Relaxed structures from a DFT study of interstitial H in amorphous In-Zn oxide (In:Zn = 1:2)

They can include metastable forms and reference structures, such as a clean host or a free molecule. Learned potentials proposed many of the starting structures, and made any amorphous part.

A periodic cell (HIn24O84Zn48, charge +1), relaxed in HSE06:
157
Lattice="12.459 0 0 0 12.459 0 0 0 12.459" pbc="T T T"
O 5.827 1.406 0.028
Zn 1.719 4.022 0.123
Zn 3.538 6.707 0.103
In 12.31 6.804 0.165
O 8.111 12.079 0.159
Zn 12.008 1.957 0.341
In 5.426 3.55 0.289
Zn 1.663 10.828 0.285
Zn 8.359 2.168 0.395
Zn 2.919 1.576 0.736
O 10.226 3.02 0.652
O 8.287 6.863 0.802
Zn 8.236 9.012 0.823
Zn 4.817 9.423 0.756
O 7.399 3.842 0.99
In 9.291 4.947 0.992
Zn 11.548 9.465 1.054
In 9.985 12.205 1.078
O 5.265 11.277 1.229
O 0.02 11.113 1.271
O 1.312 2.524 1.352
O 11.269 5.539 1.362
O 2.936 9.84 1.431
Zn 6.733 0.162 1.523
In 6.211 6.754 1.489
O 9.687 10.098 1.521
O 6.467 8.797 1.748
O 0.275 8.053 1.871
O 11.45 0.961 2.009
O 3.933 7.014 1.99
O 8.672 1.263 2.177
Zn 2.224 8.242 2.301
O 4.975 3.724 2.43
O 3.54 1.04 2.542
In 3.722 11.429 2.684
In 10.314 2.61 2.765
Zn 3.713 5.215 2.851
Zn 6.947 4.099 2.952
O 1.734 4.975 3.036
Zn 12.158 5.212 3.005
O 9.085 4.481 3.119
In 0.107 11.975 3.128
O 6.84 6.07 3.328
In 1.471 2.829 3.374
Zn 9.283 10.066 3.404
O 6.389 0.497 3.502
Zn 11.639 8.181 3.648
Zn 6.309 9.273 3.595
O 11.939 3.429 3.804
Zn 8.717 6.477 3.792
O 10.024 11.836 3.834
In 4.906 2.078 3.889
O 2.048 11.389 3.994
O 9.6 8.19 4.08
O 12.044 10.052 4.142
O 4.733 10.39 4.168
In 8.382 0.598 4.269
O 2.146 8.181 4.279
O 0.657 1.093 4.468
O 12.09 6.5 4.504
O 7.653 10.302 4.544
Zn 1.809 6.232 4.574
O 3.921 5.647 4.74
O 2.995 2.736 4.8
O 9.647 2.193 4.864
O 6.639 3.387 4.907
Zn 3.893 8.674 4.861
Zn 5.75 6.165 4.973
Zn 1.329 9.863 5.01
Zn 8.617 3.841 5.067
O 5.74 8.107 5.076
Zn 2.504 0.534 5.157
Zn 10.987 11.145 5.366
In 5.981 11.637 5.405
O 4.601 0.786 5.604
O 8.911 5.705 5.632
In 11.643 2.004 5.691
Zn 8.633 9.051 5.76
Zn 3.398 4.289 5.976
O 7.673 0.208 6.221
In 10.924 5.994 6.15
O 11.281 3.948 6.54
O 1.791 5.597 6.485
O 11.448 0.05 6.654
O 10.054 10.045 6.665
Zn 6.142 3.946 6.822
O 6.117 5.914 6.908
O 3.534 8.569 6.865
O 1.053 9.671 6.931
Zn 0.685 4.148 7.089
O 2.579 12.31 7.059
In 5.646 8.407 7.158
O 5.376 10.624 7.198
O 0.736 2.22 7.298
In 1.678 7.609 7.277
O 7.791 8.252 7.292
O 11.933 7.381 7.398
Zn 0.715 0.123 7.543
O 4.356 3.459 7.5
Zn 3.228 10.481 7.458
In 4.082 1.357 7.571
In 8.028 6.184 7.628
Zn 11.669 9.364 7.566
Zn 7.659 1.531 7.665
O 7.878 3.572 7.955
Zn 10.003 3.558 8.026
In 9.716 11.645 7.991
O 9.911 5.558 8.157
O 9.379 1.118 8.455
H 2.315 4.662 8.47
O 5.963 1.034 8.652
Zn 6.254 11.533 8.67
O 1.534 4.423 8.989
Zn 11.168 6.697 9.111
O 8.068 10.931 9.149
O 5.803 8.451 9.226
Zn 7.986 8.977 9.168
O 11.191 10.582 9.165
O 1.66 7.714 9.309
O 3.047 1.795 9.396
O 0.743 0.314 9.516
In 0.681 2.403 9.463
O 11.04 2.982 9.53
O 9.765 8.037 9.539
O 3.122 10.63 9.467
O 7.365 6.15 9.801
In 3.93 3.603 9.918
O 3.726 5.643 9.925
Zn 1.713 9.429 9.968
In 7.847 4.111 10.124
Zn 2.592 12.44 10.121
Zn 4.682 9.697 10.248
Zn 9.954 1.469 10.289
Zn 1.696 6.052 10.255
In 5.413 6.736 10.382
Zn 11 9.244 10.518
Zn 6.399 1.505 10.557
O 5.889 3.492 10.558
O 12.1 6.015 10.636
O 5.712 11.328 10.632
Zn 12.047 11.721 10.631
O 8.242 2.194 10.897
Zn 11.231 4.266 11.007
In 8.911 7.129 11.219
Zn 7.622 10.973 11.16
O 9.403 5.054 11.279
O 0.541 10.103 11.264
O 0.393 3.131 11.414
O 7.862 9.008 11.361
O 10.93 0.45 11.657
O 4.405 8.306 11.652
O 3.46 3.213 12.058
O 10.826 8.233 12.116
Zn 4.758 12.23 12.076
O 2.793 12.383 12.081
O 1.795 5.969 12.29
O 5.36 5.76 12.354

A periodic cell (HIn24O84Zn48, charge -1), relaxed in r2SCAN:
157
Lattice="12.459 0 0 0 12.459 0 0 0 12.459" pbc="T T T"
Zn 1.716 3.995 0.137
Zn 3.551 6.66 0.067
In 12.368 6.805 0.095
In 5.389 3.568 0.257
Zn 1.645 10.82 0.276
O 8.036 11.611 0.267
Zn 11.991 1.926 0.373
Zn 8.291 2.238 0.383
O 10.179 3.027 0.628
Zn 2.943 1.567 0.684
Zn 4.774 9.362 0.704
Zn 7.997 9.522 0.772
O 8.313 6.838 0.915
In 9.277 4.968 1.035
Zn 11.556 9.428 1.041
O 7.364 3.856 1.067
O 5.265 11.2 1.118
In 9.97 12.134 1.084
O 11.318 5.484 1.253
O 0.001 11.105 1.255
O 1.345 2.472 1.375
O 2.895 9.783 1.405
Zn 6.719 0.098 1.46
In 6.268 6.726 1.515
O 9.736 10.032 1.532
O 6.422 8.798 1.747
O 0.287 8.03 1.841
O 11.44 0.948 1.989
O 8.626 1.178 2.027
O 3.915 6.994 1.987
O 3.76 0.942 2.332
Zn 2.225 8.165 2.304
O 4.939 3.768 2.384
In 3.747 11.363 2.618
In 10.295 2.583 2.716
Zn 3.678 5.208 2.861
Zn 12.13 5.252 2.952
Zn 6.99 4.075 3.06
O 1.708 5.004 3.069
In 0.132 11.991 3.108
O 9.12 4.492 3.163
O 6.436 0.34 3.45
In 1.435 2.868 3.388
O 6.828 6.059 3.403
Zn 9.217 10.032 3.382
Zn 11.612 8.212 3.622
Zn 6.26 9.164 3.607
O 11.898 3.463 3.745
In 5.021 1.977 3.763
Zn 8.712 6.51 3.836
O 9.976 11.801 3.752
O 2.071 11.404 3.951
O 9.591 8.225 4.056
O 12.057 10.068 4.113
O 4.708 10.332 4.143
In 8.366 0.59 4.234
O 2.085 8.157 4.288
O 12.003 6.526 4.418
O 0.646 1.105 4.474
O 3.117 2.435 4.549
O 7.607 10.197 4.558
O 9.665 2.116 4.747
Zn 1.72 6.186 4.699
O 6.548 3.225 4.81
O 3.794 5.538 4.827
Zn 3.806 8.689 4.883
Zn 5.636 6.098 4.975
Zn 1.331 9.884 4.989
Zn 2.563 0.519 5.114
Zn 9.259 3.987 5.145
O 5.619 8.037 5.067
Zn 10.976 11.173 5.299
In 6.04 11.531 5.39
O 4.722 0.687 5.59
In 11.664 2.028 5.721
H 1.735 3.788 5.736
O 9.076 5.859 5.658
Zn 3.42 3.936 5.811
Zn 8.683 8.953 5.753
O 7.802 0.127 6.251
In 11.231 6.002 6.306
O 10.908 3.866 6.375
O 11.442 0.033 6.625
O 1.089 5.914 6.58
O 10.007 10.097 6.594
Zn 6.201 3.901 6.674
O 6.155 5.872 6.863
O 3.47 8.577 6.892
O 1.039 9.836 6.922
O 2.556 12.353 7.018
In 5.605 8.335 7.149
O 5.341 10.58 7.174
Zn 1.347 4.07 7.278
O 7.765 8.232 7.266
O 0.513 2.249 7.432
O 4.436 3.36 7.381
In 1.539 7.77 7.377
Zn 3.157 10.506 7.432
In 4.233 1.249 7.546
O 11.768 7.668 7.546
Zn 0.707 0.195 7.567
Zn 7.709 1.606 7.585
In 8.101 6.15 7.585
Zn 11.631 9.587 7.591
O 7.88 3.624 7.924
In 9.592 11.72 7.856
Zn 10.008 3.557 8.064
O 10.005 5.568 8.206
O 9.405 1.192 8.436
O 6.128 1.004 8.589
Zn 6.23 11.506 8.605
Zn 7.932 8.929 9.146
O 8.036 10.904 9.096
O 1.741 4.125 9.161
Zn 11.122 6.79 9.204
O 5.798 8.486 9.208
O 11.091 10.704 9.165
O 3.442 1.589 9.437
O 1.634 7.688 9.414
O 3.069 10.61 9.441
O 0.755 0.395 9.565
In 0.467 2.479 9.559
O 9.682 8.091 9.613
O 10.874 3.035 9.676
In 3.815 3.638 9.756
O 7.384 6.183 9.75
O 3.764 5.706 9.947
In 7.814 4.138 10.115
Zn 1.726 5.896 10.142
Zn 1.734 9.391 10.074
Zn 2.613 12.443 10.1
Zn 4.638 9.701 10.216
Zn 9.867 1.441 10.311
In 5.454 6.755 10.377
Zn 6.295 1.549 10.476
O 5.828 3.523 10.512
Zn 10.975 9.31 10.482
O 12.117 5.96 10.6
O 5.649 11.354 10.552
Zn 12.02 11.77 10.608
O 8.171 2.182 10.908
Zn 7.547 10.979 11.01
Zn 11.139 4.307 11.156
O 0.488 10.139 11.248
O 9.33 5.106 11.319
In 8.887 7.221 11.362
O 7.68 8.978 11.376
O 0.283 3.143 11.54
O 4.341 8.304 11.606
O 10.838 0.42 11.668
O 3.426 3.186 12.007
Zn 4.731 12.251 12.035
O 10.863 8.239 12.064
O 2.763 12.342 12.067
O 1.822 5.917 12.257
O 5.888 1.38 12.45
O 5.394 5.783 12.354

A periodic cell (HIn24O84Zn48, charge -1), relaxed in HSE06:
157
Lattice="12.459 0 0 0 12.459 0 0 0 12.459" pbc="T T T"
Zn 3.558 6.645 0.048
Zn 1.705 3.982 0.125
In 12.36 6.799 0.108
In 5.388 3.572 0.255
Zn 1.664 10.828 0.276
O 8.027 11.603 0.268
Zn 11.978 1.919 0.375
Zn 8.269 2.251 0.386
O 10.168 3.021 0.639
Zn 2.944 1.566 0.693
Zn 4.769 9.332 0.726
Zn 8.001 9.523 0.782
O 8.327 6.822 0.92
In 9.278 4.955 1.034
Zn 11.568 9.446 1.045
O 7.355 3.869 1.065
O 5.266 11.178 1.129
In 9.943 12.145 1.078
O 11.309 5.482 1.25
O 0.037 11.107 1.266
O 1.337 2.459 1.377
O 2.901 9.782 1.415
Zn 6.708 0.09 1.468
In 6.288 6.716 1.502
O 9.742 10.059 1.538
O 0.276 8.029 1.842
O 6.429 8.776 1.758
O 11.419 0.926 1.987
O 8.618 1.179 2.022
O 3.904 6.989 1.965
O 3.784 0.918 2.32
Zn 2.219 8.162 2.303
O 4.928 3.76 2.364
In 3.75 11.352 2.622
In 10.289 2.562 2.71
Zn 3.673 5.208 2.851
Zn 12.124 5.254 2.955
Zn 6.978 4.079 3.061
O 1.699 4.991 3.072
In 0.135 11.993 3.104
O 9.116 4.486 3.151
In 1.411 2.869 3.382
O 6.822 6.066 3.392
Zn 9.215 10.052 3.391
O 6.438 0.348 3.454
Zn 11.6 8.22 3.629
Zn 6.252 9.165 3.617
O 11.881 3.457 3.725
In 5.005 1.971 3.75
Zn 8.705 6.518 3.835
O 9.94 11.821 3.776
O 2.068 11.415 3.942
O 9.582 8.241 4.054
O 12.038 10.095 4.117
O 4.704 10.334 4.148
In 8.351 0.619 4.244
O 2.089 8.163 4.287
O 11.998 6.531 4.42
O 0.623 1.107 4.466
O 3.098 2.428 4.513
O 7.593 10.197 4.565
O 9.675 2.121 4.743
Zn 1.727 6.182 4.695
O 6.507 3.204 4.782
O 3.797 5.538 4.811
Zn 3.806 8.688 4.896
Zn 5.634 6.105 4.98
Zn 1.317 9.886 4.969
Zn 2.559 0.522 5.109
Zn 9.338 4.016 5.109
O 5.619 8.04 5.089
Zn 10.952 11.208 5.307
In 6.034 11.549 5.379
O 4.7 0.684 5.581
O 9.107 5.876 5.649
In 11.662 2.025 5.727
H 1.742 3.781 5.737
Zn 3.434 3.923 5.78
Zn 8.678 8.976 5.759
O 7.768 0.146 6.228
In 11.243 6.019 6.303
O 10.937 3.879 6.37
O 11.449 0.045 6.64
O 1.102 5.928 6.578
O 10.015 10.106 6.606
Zn 6.214 3.87 6.663
O 6.192 5.822 6.834
O 3.479 8.59 6.9
O 1.051 9.815 6.908
O 2.557 12.371 7.024
In 5.614 8.401 7.145
O 5.354 10.601 7.17
Zn 1.346 4.083 7.284
O 7.761 8.223 7.265
O 0.495 2.267 7.44
O 4.437 3.347 7.357
In 1.557 7.769 7.375
Zn 3.142 10.518 7.441
In 4.245 1.255 7.539
O 11.781 7.658 7.549
Zn 0.713 0.231 7.579
Zn 7.733 1.576 7.602
In 8.098 6.149 7.561
Zn 11.648 9.575 7.572
O 7.901 3.597 7.939
In 9.63 11.679 7.912
Zn 10.006 3.591 8.053
O 9.994 5.585 8.182
O 9.403 1.129 8.469
O 6.129 1 8.586
Zn 6.257 11.511 8.609
O 8.047 10.871 9.104
O 1.745 4.119 9.174
Zn 11.113 6.784 9.198
O 5.791 8.472 9.198
Zn 7.932 8.895 9.157
O 11.126 10.684 9.172
O 3.478 1.592 9.433
O 1.642 7.688 9.402
O 3.064 10.611 9.446
O 0.759 0.426 9.58
In 0.447 2.498 9.558
O 9.689 8.083 9.641
O 10.864 3.044 9.661
O 7.373 6.177 9.732
In 3.807 3.632 9.773
O 3.771 5.693 9.971
Zn 2.62 0.001 10.098
In 7.798 4.149 10.109
Zn 1.723 5.901 10.149
Zn 1.731 9.389 10.072
Zn 4.638 9.693 10.211
Zn 9.856 1.461 10.325
In 5.456 6.749 10.369
Zn 6.288 1.568 10.471
O 5.82 3.534 10.517
Zn 10.991 9.298 10.496
O 5.649 11.341 10.55
O 12.106 5.972 10.611
Zn 12.035 11.776 10.611
O 8.162 2.209 10.907
Zn 7.531 10.944 11.018
Zn 11.13 4.317 11.145
O 9.313 5.108 11.319
O 0.495 10.14 11.253
In 8.908 7.219 11.384
O 7.691 8.954 11.392
O 0.263 3.139 11.536
O 4.351 8.298 11.599
O 10.827 0.408 11.67
O 3.428 3.19 12.014
Zn 4.748 12.234 12.048
O 10.872 8.237 12.081
O 2.781 12.346 12.062
O 1.809 5.917 12.261
O 5.888 1.383 12.447
O 5.413 5.788 12.35

A periodic cell (HIn24O84Zn48, charge -1), relaxed in r2SCAN:
157
Lattice="12.459 0 0 0 12.459 0 0 0 12.459" pbc="T T T"
O 5.904 1.367 0.026
Zn 3.607 6.598 0.047
Zn 1.718 3.992 0.14
In 12.362 6.782 0.089
In 5.399 3.562 0.256
Zn 1.678 10.818 0.273
O 8.027 11.618 0.294
Zn 11.98 1.932 0.391
Zn 8.322 2.181 0.408
Zn 2.912 1.553 0.746
O 10.176 2.979 0.695
Zn 4.831 9.439 0.729
Zn 8.068 9.54 0.783
O 8.341 6.796 0.909
Zn 11.614 9.466 0.88
O 7.37 3.8 1.022
In 9.299 4.922 1.004
In 9.986 12.145 1.081
O 0.03 11.136 1.249
O 5.242 11.294 1.214
O 11.336 5.443 1.25
O 1.313 2.492 1.39
O 2.939 9.808 1.408
Zn 6.739 0.13 1.538
In 6.286 6.803 1.518
O 9.803 10.044 1.537
O 0.298 8.059 1.781
O 6.481 8.861 1.771
O 11.428 0.955 2.035
O 3.957 6.97 1.987
O 8.622 1.134 2.096
Zn 2.255 8.157 2.217
O 4.951 3.726 2.472
O 3.55 1.027 2.554
In 3.704 11.399 2.673
In 10.29 2.587 2.796
Zn 3.706 5.237 2.911
Zn 12.207 5.162 2.899
Zn 6.922 4.096 2.962
O 9.063 4.442 3.139
O 1.761 4.949 3.12
In 0.101 11.96 3.126
In 1.49 2.807 3.4
O 6.82 6.049 3.389
Zn 9.338 10.016 3.402
O 6.409 0.461 3.538
Zn 11.63 8.169 3.543
Zn 6.331 9.255 3.627
O 11.936 3.421 3.813
Zn 8.72 6.437 3.83
O 10.056 11.807 3.825
In 4.93 2.044 3.896
O 2.039 11.353 3.985
O 9.578 8.161 4.067
O 12.026 10.017 4.107
O 2.152 8.141 4.187
O 4.737 10.372 4.161
In 8.405 0.527 4.289
O 12.061 6.472 4.314
O 0.677 1.078 4.473
O 7.685 10.304 4.547
Zn 1.703 6.252 4.664
O 3.012 2.665 4.837
Zn 3.861 8.662 4.827
O 9.639 2.165 4.867
O 6.622 3.364 4.935
O 3.828 5.632 4.881
Zn 1.328 9.777 4.937
Zn 5.714 6.131 5.009
O 5.703 8.074 5.049
Zn 8.609 3.81 5.104
Zn 2.492 0.481 5.172
Zn 11.055 11.152 5.371
In 6.001 11.595 5.42
O 4.62 0.74 5.619
In 11.707 2.07 5.721
O 8.947 5.636 5.658
Zn 8.71 8.995 5.747
Zn 3.527 4.141 5.971
In 11.048 5.984 6.108
O 7.74 0.155 6.282
O 11.455 0.088 6.638
O 11.395 3.969 6.612
O 1.248 5.924 6.582
O 10.043 10.098 6.648
H 11.139 7.676 6.668
O 3.522 8.577 6.814
O 1.031 9.661 6.833
Zn 6.203 3.955 6.876
O 6.149 5.922 6.929
In 5.62 8.368 7.146
O 2.537 12.275 7.05
O 7.772 8.267 7.246
O 5.325 10.607 7.182
O 0.811 2.223 7.31
Zn 0.903 4.184 7.33
Zn 3.15 10.451 7.449
O 4.42 3.398 7.505
Zn 0.695 0.165 7.588
In 4.1 1.271 7.59
In 8.113 6.216 7.65
In 1.697 7.726 7.552
Zn 11.656 9.52 7.598
Zn 7.653 1.574 7.663
In 9.587 11.714 7.922
O 7.91 3.602 7.959
Zn 10.065 3.576 8.04
O 10.007 5.565 8.197
O 9.383 1.207 8.436
O 6.017 1.004 8.635
Zn 6.143 11.492 8.671
O 12.343 8.243 8.873
O 1.756 4.201 9.131
O 7.973 10.933 9.123
Zn 11.125 6.733 9.197
O 5.795 8.487 9.216
Zn 7.898 8.96 9.173
O 11.025 10.778 9.195
O 3.204 1.611 9.447
O 2.946 10.531 9.445
In 0.683 2.426 9.542
O 2.432 7.65 9.481
O 9.582 8.008 9.546
O 0.717 0.339 9.564
O 11.033 2.975 9.579
In 3.815 3.598 9.799
O 7.383 6.14 9.781
Zn 1.512 9.188 10.028
Zn 2.564 12.334 10.121
In 7.838 4.113 10.156
O 3.839 5.587 10.241
Zn 1.81 5.927 10.182
Zn 4.475 9.598 10.214
Zn 9.95 1.462 10.286
Zn 11.043 9.175 10.295
In 5.481 6.767 10.411
Zn 6.351 1.522 10.521
O 5.851 3.46 10.515
O 12.214 5.934 10.589
O 5.566 11.263 10.594
Zn 11.981 11.724 10.642
O 8.227 2.151 10.922
Zn 11.236 4.276 11.044
Zn 7.487 10.954 11.05
O 9.417 5.068 11.288
O 0.506 10.121 11.297
In 8.91 7.215 11.365
O 7.698 8.971 11.412
O 0.33 3.094 11.521
O 10.854 0.445 11.696
O 4.463 8.278 11.701
O 10.87 8.209 11.987
O 3.441 3.14 12.076
Zn 4.74 12.255 12.051
O 2.779 12.366 12.099
O 1.833 5.913 12.334
O 5.478 5.749 12.409

A periodic cell (HIn24O84Zn48, charge -1), relaxed in HSE06:
157
Lattice="12.459 0 0 0 12.459 0 0 0 12.459" pbc="T T T"
O 5.898 1.367 0.018
Zn 3.607 6.588 0.029
Zn 1.709 3.976 0.126
In 12.357 6.774 0.103
In 5.395 3.562 0.246
Zn 1.695 10.816 0.269
O 8.022 11.611 0.294
Zn 11.97 1.92 0.399
Zn 8.305 2.199 0.41
Zn 2.917 1.548 0.75
O 10.168 2.983 0.702
Zn 4.823 9.409 0.742
Zn 8.063 9.546 0.799
O 8.349 6.788 0.922
Zn 11.62 9.473 0.907
O 7.355 3.813 1.017
In 9.292 4.917 1.009
In 9.962 12.154 1.081
O 5.241 11.271 1.217
O 11.325 5.443 1.251
O 0.062 11.134 1.262
O 1.311 2.478 1.393
O 2.944 9.802 1.418
Zn 6.726 0.123 1.533
In 6.293 6.793 1.5
O 9.803 10.067 1.546
O 0.291 8.049 1.791
O 6.478 8.839 1.78
O 11.408 0.936 2.039
O 3.946 6.959 1.965
O 8.619 1.138 2.087
Zn 2.252 8.152 2.224
O 3.574 0.996 2.54
O 4.941 3.706 2.456
In 3.709 11.383 2.673
In 10.286 2.579 2.79
Zn 3.699 5.228 2.899
Zn 12.197 5.166 2.906
Zn 6.901 4.101 2.955
O 9.06 4.437 3.125
O 1.75 4.94 3.122
In 0.108 11.963 3.122
In 1.468 2.812 3.394
O 6.809 6.055 3.371
Zn 9.339 10.028 3.415
O 6.415 0.467 3.529
Zn 11.627 8.175 3.564
Zn 6.325 9.249 3.636
O 11.923 3.413 3.801
Zn 8.705 6.445 3.817
O 10.026 11.82 3.844
In 4.924 2.029 3.874
O 2.041 11.365 3.98
O 9.58 8.166 4.074
O 12.014 10.044 4.115
O 2.156 8.148 4.193
O 4.74 10.378 4.165
In 8.397 0.552 4.285
O 12.061 6.47 4.327
O 0.661 1.084 4.464
O 7.677 10.289 4.557
Zn 1.709 6.251 4.664
O 3.004 2.651 4.801
Zn 3.862 8.67 4.845
O 9.643 2.172 4.855
O 6.619 3.357 4.916
O 3.838 5.615 4.856
Zn 1.317 9.785 4.928
Zn 5.711 6.137 5.008
Zn 8.598 3.816 5.071
O 5.699 8.074 5.066
Zn 2.494 0.496 5.16
Zn 11.034 11.19 5.38
In 6.005 11.607 5.407
O 4.627 0.747 5.606
O 8.941 5.64 5.643
In 11.701 2.079 5.717
Zn 8.716 9.011 5.762
Zn 3.542 4.12 5.939
In 11.013 5.987 6.089
O 7.716 0.175 6.247
O 11.469 0.111 6.643
O 11.388 3.987 6.6
O 1.324 5.92 6.59
H 11.177 7.652 6.674
O 10.063 10.102 6.665
O 3.537 8.596 6.827
O 1.051 9.644 6.83
Zn 6.215 3.939 6.872
O 6.163 5.894 6.911
O 2.549 12.302 7.045
In 5.632 8.415 7.142
O 5.343 10.625 7.175
O 0.776 2.253 7.32
Zn 0.887 4.21 7.346
O 7.773 8.258 7.251
O 4.423 3.387 7.482
In 1.722 7.724 7.545
Zn 3.148 10.47 7.454
Zn 0.711 0.212 7.59
In 4.139 1.27 7.579
In 8.092 6.212 7.636
Zn 11.69 9.527 7.604
Zn 7.687 1.55 7.662
O 7.927 3.583 7.969
Zn 10.057 3.627 8.037
In 9.617 11.668 7.976
O 9.989 5.602 8.172
O 9.378 1.135 8.472
O 6.042 0.998 8.625
Zn 6.177 11.494 8.67
O 12.353 8.238 8.873
O 7.987 10.894 9.132
O 1.742 4.181 9.153
Zn 11.117 6.74 9.199
O 5.79 8.468 9.205
Zn 7.897 8.922 9.19
O 11.063 10.769 9.213
O 3.286 1.597 9.439
O 2.949 10.538 9.444
In 0.618 2.453 9.543
O 2.421 7.638 9.471
O 0.726 0.382 9.575
O 10.993 2.996 9.581
O 9.594 8.01 9.589
In 3.804 3.59 9.799
O 7.364 6.133 9.757
Zn 1.519 9.199 10.004
Zn 2.574 12.357 10.117
In 7.818 4.127 10.156
O 3.84 5.572 10.234
Zn 1.8 5.925 10.188
Zn 4.483 9.594 10.206
Zn 9.927 1.472 10.303
Zn 11.083 9.16 10.312
In 5.473 6.755 10.397
Zn 6.343 1.541 10.51
O 5.84 3.472 10.514
O 12.191 5.937 10.603
O 5.572 11.254 10.587
Zn 12.005 11.737 10.65
O 8.214 2.181 10.924
Zn 11.211 4.285 11.065
Zn 7.476 10.92 11.056
O 9.386 5.08 11.298
O 0.519 10.123 11.294
In 8.936 7.225 11.4
O 7.701 8.949 11.436
O 0.302 3.09 11.524
O 10.844 0.436 11.703
O 4.466 8.27 11.687
O 10.886 8.208 12.013
O 3.442 3.142 12.078
Zn 4.754 12.235 12.056
O 2.794 12.364 12.093
O 1.821 5.909 12.33
O 5.486 5.75 12.399

A periodic cell (HIn24O84Zn48, charge -1), relaxed in r2SCAN:
157
Lattice="12.459 0 0 0 12.459 0 0 0 12.459" pbc="T T T"
O 5.828 1.41 0.022
Zn 1.677 4.022 0.141
In 12.295 6.809 0.094
In 5.375 3.552 0.233
O 8.095 12.067 0.163
Zn 11.996 1.922 0.335
Zn 1.638 10.823 0.287
Zn 8.308 2.135 0.378
O 10.202 3.004 0.595
Zn 2.904 1.589 0.718
O 8.282 6.859 0.843
Zn 4.804 9.399 0.772
In 9.266 4.927 0.944
Zn 8.198 8.992 0.889
O 7.368 3.825 0.958
Zn 11.514 9.443 1.059
In 9.971 12.187 1.089
O 5.266 11.239 1.199
O 11.266 5.526 1.31
O 12.437 11.097 1.266
O 1.307 2.521 1.386
O 2.904 9.825 1.436
Zn 6.717 0.122 1.52
In 6.174 6.716 1.53
O 9.664 10.073 1.545
O 0.259 8.037 1.844
O 6.431 8.763 1.808
O 3.883 6.965 1.933
O 11.45 0.963 1.988
O 8.677 1.297 2.18
Zn 2.218 8.18 2.257
O 3.64 0.987 2.43
O 4.956 3.723 2.415
In 10.35 2.63 2.74
In 3.734 11.392 2.696
Zn 6.946 4.031 2.905
Zn 3.718 5.194 2.891
Zn 12.164 5.264 2.959
O 9.102 4.463 3.055
O 1.744 5.003 3.056
In 0.084 11.973 3.134
O 6.864 6.018 3.347
In 1.458 2.86 3.413
Zn 9.247 10.065 3.435
O 6.409 0.398 3.484
Zn 11.65 8.201 3.636
Zn 8.769 6.463 3.687
Zn 6.286 9.146 3.669
O 11.928 3.51 3.805
O 9.998 11.832 3.823
In 4.889 2.031 3.876
O 9.606 8.181 4.043
O 2.05 11.425 4.008
O 12.044 10.055 4.139
O 2.109 8.18 4.243
O 4.742 10.323 4.178
In 8.381 0.665 4.271
O 0.55 1.099 4.459
O 12.121 6.529 4.483
Zn 1.788 6.227 4.599
O 7.626 10.198 4.58
O 2.979 2.522 4.761
O 6.753 3.189 4.774
O 3.99 5.654 4.77
Zn 3.869 8.61 4.818
O 9.699 2.216 4.881
Zn 8.671 3.853 5
Zn 5.861 6.055 5.048
Zn 1.344 9.891 5.025
Zn 2.432 0.612 5.152
O 5.69 7.985 5.162
Zn 10.974 11.136 5.369
In 6.047 11.585 5.408
O 9.014 5.693 5.502
O 4.778 0.788 5.651
In 11.662 2.054 5.775
Zn 8.596 8.926 5.767
In 10.982 5.988 6.158
O 7.804 0.126 6.253
O 1.789 5.742 6.529
Zn 6.259 3.961 6.619
Zn 3.689 5.047 6.572
O 9.977 10.005 6.629
O 11.42 0.029 6.67
O 11.459 4.012 6.664
O 3.388 8.812 6.762
O 0.897 9.779 6.92
O 2.566 12.375 7.012
Zn 0.961 4.138 7.241
O 7.657 8.126 7.242
In 5.461 8.43 7.247
O 5.381 10.643 7.218
O 0.771 2.18 7.303
In 1.61 7.749 7.284
In 7.808 6.007 7.379
O 11.886 7.418 7.435
Zn 3.257 10.632 7.431
In 4.131 1.435 7.52
O 4.53 3.537 7.505
Zn 0.699 0.095 7.555
Zn 11.569 9.38 7.59
Zn 7.683 1.517 7.654
O 4.604 6.458 7.701
O 7.931 3.496 7.931
In 9.631 11.642 7.928
Zn 10.029 3.639 8.037
O 9.771 5.611 8.076
O 9.377 1.095 8.491
H 4.069 6.392 8.526
O 6.013 1.025 8.62
Zn 6.249 11.539 8.695
O 1.724 4.233 9.1
Zn 11.025 6.685 9.092
Zn 7.938 8.925 9.071
O 11.141 10.611 9.158
O 8.045 10.876 9.161
O 1.692 7.706 9.325
O 5.859 8.604 9.303
O 3.195 1.724 9.381
O 0.749 0.335 9.531
In 0.648 2.437 9.491
O 9.709 8.097 9.536
O 3.106 10.648 9.456
O 10.992 2.986 9.552
O 7.344 6.165 9.732
In 3.787 3.717 9.804
Zn 1.723 9.42 9.989
Zn 2.623 0.011 10.106
In 7.78 4.11 10.073
O 3.723 5.796 10.148
Zn 1.622 5.939 10.13
Zn 9.911 1.46 10.306
Zn 4.654 9.771 10.313
In 5.493 6.843 10.437
Zn 6.315 1.524 10.514
O 5.796 3.507 10.502
Zn 10.967 9.28 10.509
O 12.039 5.994 10.56
Zn 12.03 11.73 10.607
O 5.704 11.392 10.654
O 8.185 2.195 10.888
Zn 11.18 4.246 11.048
O 9.358 5.071 11.242
In 8.857 7.151 11.213
Zn 7.603 10.938 11.166
O 0.523 10.104 11.255
O 0.324 3.121 11.476
O 7.775 8.986 11.452
O 10.905 0.432 11.657
O 4.377 8.338 11.672
O 3.397 3.217 12.03
O 10.796 8.243 12.093
Zn 4.718 12.266 12.1
O 2.751 12.373 12.079
O 1.737 5.943 12.249
O 5.397 5.763 12.354
Zn 3.516 6.625 12.45
